Relaxed surfaces of NbON (P21/c)

Miller indices refer to the conventional cell with roughly a = 5.0 Å, b = 5.0 Å, c = 5.2 Å, beta = 100.2°. A slab's termination, or an adsorbate's site, needn't be the most stable one. Unless it was free, the lattice is the bulk crystal's, which may come from another functional.

A (11-1) slab (24 N, 24 Nb and 24 O atoms), relaxed in r2SCAN+rVV10 with the first 24 atoms held:
72
Lattice="6.5508 0 0 3.109 6.3503 0 0 0 32.523" pbc="T T F"
O 3.107 3.32 13.531
N 5.795 4.016 13.88
N 1.479 0.987 14.069
Nb 7.662 3.13 14.354
O 7.937 5.079 14.622
Nb 5.941 5.924 14.648
Nb 6.162 0.302 14.805
O 4.167 1.147 14.831
Nb 4.441 3.096 15.099
N 4.074 5.239 15.384
N 6.309 2.21 15.573
O 2.446 2.906 15.922
O 6.216 5.686 16.601
N 5.795 0.032 16.95
N 4.588 3.353 17.139
Nb 4.22 5.496 17.424
O 1.386 1.095 17.692
Nb 5.941 1.94 17.718
Nb 2.72 2.668 17.875
O 7.276 3.513 17.901
Nb 7.55 5.462 18.169
N 4.074 1.255 18.454
N 2.867 4.576 18.643
O 5.555 5.272 18.993
O 6.464 4.842 7.468
N 4.75 2.624 7.816
N 2.804 5.688 7.758
O 1.768 0.531 8.198
Nb 4.635 4.624 8.241
Nb 6.289 1.195 8.503
O 7.611 2.775 8.579
Nb 3.049 1.929 8.781
Nb 7.844 4.816 8.811
N 4.427 0.512 9.253
N 3.175 3.859 9.479
O 5.775 4.656 9.83
O 6.582 0.953 10.414
N 2.701 1.64 10.799
N 7.983 4.974 10.989
Nb 4.566 0.744 11.286
O 4.838 2.721 11.518
Nb 2.804 3.595 11.546
Nb 6.15 4.282 11.758
O 4.141 5.143 11.827
Nb 1.339 0.73 12.039
N 7.509 2.859 12.308
N 6.31 6.211 12.519
O 5.892 0.553 12.84
O 6.212 1.689 19.683
N 2.352 2.381 20.004
N 7.703 5.733 20.215
Nb 4.213 1.512 20.484
O 4.521 3.449 20.696
Nb 2.512 4.31 20.765
Nb 5.857 4.997 20.977
O 3.823 5.871 21.005
Nb 0.986 1.498 21.237
N 7.23 3.618 21.534
N 2.852 0.601 21.724
O 5.521 1.288 22.109
O 2.887 3.936 22.693
N 5.487 4.733 23.044
N 1.125 1.73 23.27
Nb 2.504 0.312 23.742
Nb 7.368 3.776 23.712
O 7.602 5.817 23.944
Nb 5.814 1.046 24.02
O 3.785 1.711 24.325
Nb 4.027 3.968 24.282
N 3.912 5.968 24.707
N 5.857 2.904 24.765
O 2.197 3.75 25.055
